Relaxed structures: F-43m GaP(110) on C2/m Y2Si2O7(110)

5 cells of GaP(110) on 4 of Y2Si2O7(110), with [1-11] along [001]; the film is strained by +1.5% and −0.2% in the plane and −0.3% along its normal. The learned potential PET-MAD placed the film on the substrate, for up to three pairs of terminations. DFT then relaxed up to 6 Å on each side of the interface, with the rest of the substrate held and the rest of the film rigid, and the same atoms of each slab alone.

The interface (50 Ga, 112 O, 50 P, 32 Si and 32 Y atoms), relaxed in r2SCAN+rVV10:
276
Lattice="-9.4354 0 0 -3.3193 -11.2112 0 0 0 53.76" pbc="T T F"
O -8.428 -8.483 7.008
O -3.711 -8.483 7.008
O -9.128 -2.878 7.008
O -4.41 -2.878 7.008
O -9.917 -10.81 7.269
O -5.199 -10.81 7.269
O -10.616 -5.205 7.269
O -5.899 -5.205 7.269
Y -6.9 -7.087 7.62
Y -2.183 -7.087 7.62
Y -7.6 -1.481 7.62
Y -2.882 -1.481 7.62
Si -9.254 -9.509 7.952
Si -4.537 -9.509 7.952
Si -9.954 -3.903 7.952
Si -5.236 -3.903 7.952
O -10.387 -8.528 8.68
O -5.67 -8.528 8.68
O -6.369 -2.922 8.68
O -1.651 -2.922 8.68
O -8.302 -10.029 9.21
O -3.584 -10.029 9.21
O -9.001 -4.424 9.21
O -4.284 -4.424 9.21
O -7.595 -6.684 9.622
O -2.878 -6.684 9.622
O -8.294 -1.078 9.622
O -3.577 -1.078 9.622
Si -12.492 -11.098 10.329
Si -7.774 -11.098 10.329
Si -8.473 -5.492 10.329
Si -3.756 -5.492 10.329
Y -10.863 -8.12 10.823
Y -6.145 -8.12 10.823
Y -6.844 -2.514 10.823
Y -2.127 -2.514 10.823
O -9.713 -6.18 11.121
O -4.995 -6.18 11.121
O -5.694 -0.574 11.121
O -0.977 -0.574 11.121
O -11.575 -10.192 11.329
O -6.858 -10.192 11.329
O -7.557 -4.586 11.329
O -2.839 -4.586 11.329
O -9.415 -8.848 12.473
O -4.697 -8.848 12.473
O -7.291 -7.194 12.503
O -2.573 -7.194 12.503
O -10.114 -3.242 12.473
O -5.396 -3.242 12.473
O -7.99 -1.589 12.503
O -3.272 -1.589 12.503
Y -10.135 -10.925 12.901
Y -5.417 -10.925 12.901
Y -10.834 -5.319 12.901
Y -6.116 -5.319 12.901
Si -8.49 -7.849 13.374
Si -3.773 -7.849 13.374
Si -9.19 -2.243 13.374
Si -4.472 -2.243 13.374
O -9.415 -6.705 14.082
O -4.697 -6.705 14.082
O -5.396 -1.099 14.082
O -0.678 -1.099 14.082
O -7.776 -8.731 14.549
O -3.058 -8.731 14.549
O -8.475 -3.125 14.549
O -3.757 -3.125 14.549
O -10.855 -10.757 15.015
O -6.137 -10.757 15.015
O -6.836 -5.151 15.015
O -2.119 -5.151 15.015
Si -11.779 -9.613 15.723
Si -7.061 -9.613 15.723
Si -7.76 -4.008 15.723
Si -3.043 -4.008 15.723
Y -10.135 -6.537 16.196
Y -5.417 -6.537 16.196
Y -6.116 -0.932 16.196
Y -1.398 -0.932 16.196
O -8.261 -10.268 16.595
O -3.543 -10.268 16.595
O -10.855 -8.614 16.624
O -6.137 -8.614 16.624
O -8.96 -4.662 16.595
O -4.242 -4.662 16.595
O -6.836 -3.008 16.624
O -2.119 -3.008 16.624
O -8.715 -7.285 17.857
O -3.998 -7.285 17.857
O -6.591 -5.632 17.886
O -1.874 -5.632 17.886
O -9.415 -1.68 17.857
O -4.697 -1.68 17.857
O -7.291 -0.026 17.886
O -2.573 -0.026 17.886
Y -9.435 -9.362 18.285
Y -4.718 -9.362 18.285
Y -10.135 -3.756 18.285
Y -5.417 -3.756 18.285
Si -7.791 -6.286 18.757
Si -3.073 -6.286 18.757
Si -8.49 -0.68 18.757
Si -3.773 -0.68 18.757
O -8.016 -10.748 19.466
O -3.298 -10.748 19.466
O -8.715 -5.142 19.466
O -3.998 -5.142 19.466
O -7.077 -7.168 19.932
O -2.359 -7.168 19.932
O -7.776 -1.563 19.932
O -3.058 -1.563 19.932
O -10.155 -9.194 20.398
O -5.438 -9.194 20.398
O -6.137 -3.588 20.398
O -1.419 -3.588 20.398
Si -11.08 -8.05 21.107
Si -6.362 -8.05 21.107
Si -7.061 -2.445 21.107
Si -2.344 -2.445 21.107
Y -8.736 -10.58 21.58
Y -4.019 -10.58 21.58
Y -9.435 -4.975 21.58
Y -4.718 -4.975 21.58
O -7.562 -8.705 21.978
O -2.844 -8.705 21.978
O -10.155 -7.051 22.008
O -5.438 -7.051 22.008
O -8.261 -3.099 21.978
O -3.543 -3.099 21.978
O -6.137 -1.446 22.008
O -1.419 -1.446 22.008
O -3.959 -0.123 22.979
O -3.302 -5.702 23.105
O -8.687 -0.119 23.193
O -9.873 -9.697 23.325
O -7.986 -5.693 23.253
O -5.846 -4.024 23.294
O -5.109 -9.741 23.373
O -10.563 -4.162 23.414
Y -8.736 -7.793 23.655
Y -3.916 -7.776 23.677
Y -9.434 -2.175 23.655
Y -4.615 -2.175 23.693
Si -6.386 -10.478 24.029
Si -7.069 -4.67 24.144
Si -11.071 -10.406 24.164
Si -2.353 -4.915 24.174
O -7.272 -9.349 24.809
O -7.956 -3.477 24.825
O -11.965 -9.252 24.891
O -3.212 -3.806 25.027
O -2.658 -0.582 24.962
O -1.865 -6.236 25.062
O -6.38 -5.531 25.346
O -7.068 -0.214 25.254
O -9.271 -7.651 25.847
O -4.406 -7.263 25.79
O -9.92 -1.7 25.819
O -5.154 -1.924 25.87
Si -1.716 -0.738 26.312
Si -10.36 -6.538 26.414
Si -5.568 -6.354 26.486
Si -6.278 -0.903 26.524
O -9.711 -5.132 26.734
O -4.742 -10.466 26.797
Y -7.833 -8.936 26.832
Y -3.337 -8.909 26.923
Y -8.748 -3.255 26.871
Y -3.895 -3.299 27.067
O -6.548 -7.375 27.209
O -8.815 -10.866 27.298
O -7.259 -1.794 27.418
O -2.505 -1.554 27.465
O -11.215 -7.309 27.589
O -4.966 -5.239 27.567
P -11.225 -10.233 29.219
P -7.836 -5.802 29.247
Ga -9.001 -10.841 29.348
P -1.491 -3.677 29.296
P -4.523 -7.99 29.366
Ga -5.495 -5.876 29.442
P -4.714 -1.717 29.438
Ga -2.406 -1.553 29.527
Ga -11.623 -7.928 29.563
Ga -8.716 -3.871 30.045
P -7.848 -9.244 31.001
Ga -5.463 -9.15 31.159
Ga -8.485 -6.943 31.217
P -1.458 -0.188 31.194
Ga -8.56 -0.089 31.211
P -4.6 -4.726 31.302
Ga -2.249 -4.66 31.311
P -10.818 -6.832 31.384
Ga -5.398 -2.545 31.44
P -7.747 -2.333 31.398
Ga -8.618 -10.248 33.091
P -10.994 -10.28 33.158
Ga -11.753 -8.057 33.189
P -4.687 -8.096 33.159
Ga -5.394 -5.858 33.206
P -7.746 -5.828 33.184
Ga -8.553 -3.586 33.244
P -1.465 -3.531 33.211
P -4.564 -1.289 33.221
Ga -2.211 -1.292 33.167
P -7.829 -9.168 35.095
Ga -5.468 -9.169 35.095
P -10.94 -6.925 35.095
Ga -8.579 -6.927 35.095
P -4.615 -4.683 35.095
Ga -2.254 -4.685 35.095
P -7.725 -2.441 35.095
Ga -5.364 -2.442 35.095
Ga -8.474 -0.2 35.095
P -1.4 -0.199 35.095
P -10.992 -10.289 37.01
Ga -8.631 -10.29 37.01
Ga -11.741 -8.048 37.01
P -4.667 -8.047 37.01
P -7.777 -5.804 37.01
Ga -5.416 -5.806 37.01
Ga -8.527 -3.563 37.01
P -1.452 -3.562 37.01
P -4.562 -1.32 37.01
Ga -2.201 -1.321 37.01
P -7.829 -9.168 38.925
Ga -5.468 -9.169 38.925
P -10.94 -6.925 38.925
Ga -8.579 -6.927 38.925
P -4.615 -4.683 38.925
Ga -2.254 -4.685 38.925
P -7.725 -2.441 38.925
Ga -5.364 -2.442 38.925
Ga -8.474 -0.2 38.925
P -1.4 -0.199 38.925
P -10.992 -10.289 40.841
Ga -8.631 -10.29 40.84
Ga -11.741 -8.048 40.84
P -4.667 -8.047 40.841
P -7.777 -5.804 40.841
Ga -5.416 -5.806 40.84
Ga -8.527 -3.563 40.84
P -1.452 -3.562 40.841
P -4.562 -1.32 40.841
Ga -2.201 -1.321 40.84
Ga -5.481 -9.181 42.73
Ga -8.592 -6.939 42.73
Ga -2.267 -4.697 42.73
Ga -5.377 -2.455 42.73
Ga -8.487 -0.212 42.73
P -7.846 -9.187 42.768
P -10.957 -6.945 42.768
P -4.631 -4.702 42.768
P -7.742 -2.46 42.768
P -1.417 -0.218 42.768
P -10.995 -10.287 44.654
Ga -8.639 -10.294 44.735
Ga -11.749 -8.051 44.735
P -4.67 -8.045 44.654
P -7.78 -5.803 44.654
Ga -5.424 -5.809 44.735
Ga -8.534 -3.567 44.735
P -1.455 -3.561 44.654
P -4.566 -1.318 44.654
Ga -2.209 -1.325 44.735
Ga -5.697 -9.481 46.164
Ga -8.808 -7.239 46.164
Ga -2.483 -4.997 46.164
Ga -5.593 -2.754 46.164
Ga -8.703 -0.512 46.164
P -7.921 -9.288 46.763
P -11.031 -7.046 46.763
P -4.706 -4.803 46.763
P -7.817 -2.561 46.763
P -1.492 -0.319 46.763

The strained slab of F-43m GaP(110) alone (50 Ga and 50 P atoms), relaxed in r2SCAN+rVV10:
100
Lattice="-9.4354 0 0 -3.3193 -11.2112 0 0 0 30.72" pbc="T T F"
P -11.074 -10.399 6.565
P -4.749 -8.158 6.563
P -7.858 -5.916 6.563
P -1.532 -3.674 6.564
P -4.642 -1.43 6.566
Ga -8.85 -10.592 7.164
Ga -2.526 -8.349 7.164
Ga -5.634 -6.107 7.163
Ga -8.743 -3.865 7.164
Ga -2.419 -1.624 7.164
Ga -5.463 -9.163 8.595
Ga -8.572 -6.921 8.595
Ga -2.247 -4.678 8.596
Ga -5.357 -2.436 8.596
Ga -8.468 -0.194 8.595
P -7.821 -9.16 8.677
P -10.93 -6.916 8.676
P -4.605 -4.674 8.675
P -7.715 -2.432 8.676
P -1.392 -0.19 8.676
P -10.996 -10.299 10.563
Ga -8.632 -10.295 10.6
Ga -11.742 -8.051 10.599
P -4.671 -8.057 10.561
P -7.781 -5.815 10.563
Ga -5.416 -5.81 10.599
Ga -8.527 -3.568 10.599
P -1.456 -3.572 10.563
P -4.567 -1.329 10.563
Ga -2.202 -1.325 10.599
P -7.821 -9.159 12.489
Ga -5.46 -9.16 12.488
P -10.932 -6.917 12.489
Ga -8.571 -6.918 12.488
P -4.606 -4.674 12.489
Ga -2.246 -4.676 12.488
P -7.717 -2.432 12.489
Ga -5.356 -2.433 12.488
Ga -8.466 -0.191 12.488
P -1.392 -0.19 12.489
P -10.984 -10.28 14.404
Ga -8.623 -10.281 14.403
Ga -11.733 -8.039 14.403
P -4.659 -8.038 14.404
P -7.769 -5.795 14.404
Ga -5.408 -5.797 14.403
Ga -8.518 -3.555 14.403
P -1.444 -3.553 14.404
P -4.554 -1.311 14.404
Ga -2.193 -1.312 14.403
P -7.821 -9.159 16.319
Ga -5.46 -9.16 16.319
P -10.932 -6.917 16.319
Ga -8.571 -6.918 16.319
P -4.606 -4.674 16.319
Ga -2.246 -4.676 16.319
P -7.717 -2.432 16.319
Ga -5.356 -2.433 16.319
Ga -8.466 -0.191 16.319
P -1.392 -0.19 16.319
P -10.984 -10.28 18.234
Ga -8.623 -10.281 18.234
Ga -11.733 -8.039 18.234
P -4.659 -8.038 18.234
P -7.769 -5.795 18.234
Ga -5.408 -5.797 18.234
Ga -8.518 -3.555 18.234
P -1.444 -3.553 18.234
P -4.554 -1.311 18.234
Ga -2.193 -1.312 18.234
Ga -5.473 -9.172 20.124
Ga -8.584 -6.93 20.124
Ga -2.259 -4.688 20.124
Ga -5.369 -2.446 20.124
Ga -8.479 -0.203 20.124
P -7.838 -9.178 20.162
P -10.949 -6.936 20.162
P -4.623 -4.694 20.162
P -7.734 -2.451 20.162
P -1.409 -0.209 20.162
P -10.987 -10.278 22.047
P -4.662 -8.036 22.047
P -7.772 -5.794 22.047
P -1.447 -3.552 22.047
P -4.557 -1.309 22.047
Ga -8.631 -10.285 22.128
Ga -11.741 -8.043 22.128
Ga -5.416 -5.8 22.128
Ga -8.526 -3.558 22.128
Ga -2.201 -1.316 22.128
Ga -5.689 -9.472 23.558
Ga -8.8 -7.23 23.558
Ga -2.474 -4.988 23.558
Ga -5.585 -2.745 23.558
Ga -8.695 -0.503 23.558
P -7.913 -9.279 24.157
P -11.023 -7.037 24.157
P -4.698 -4.795 24.157
P -7.808 -2.552 24.157
P -1.483 -0.31 24.157
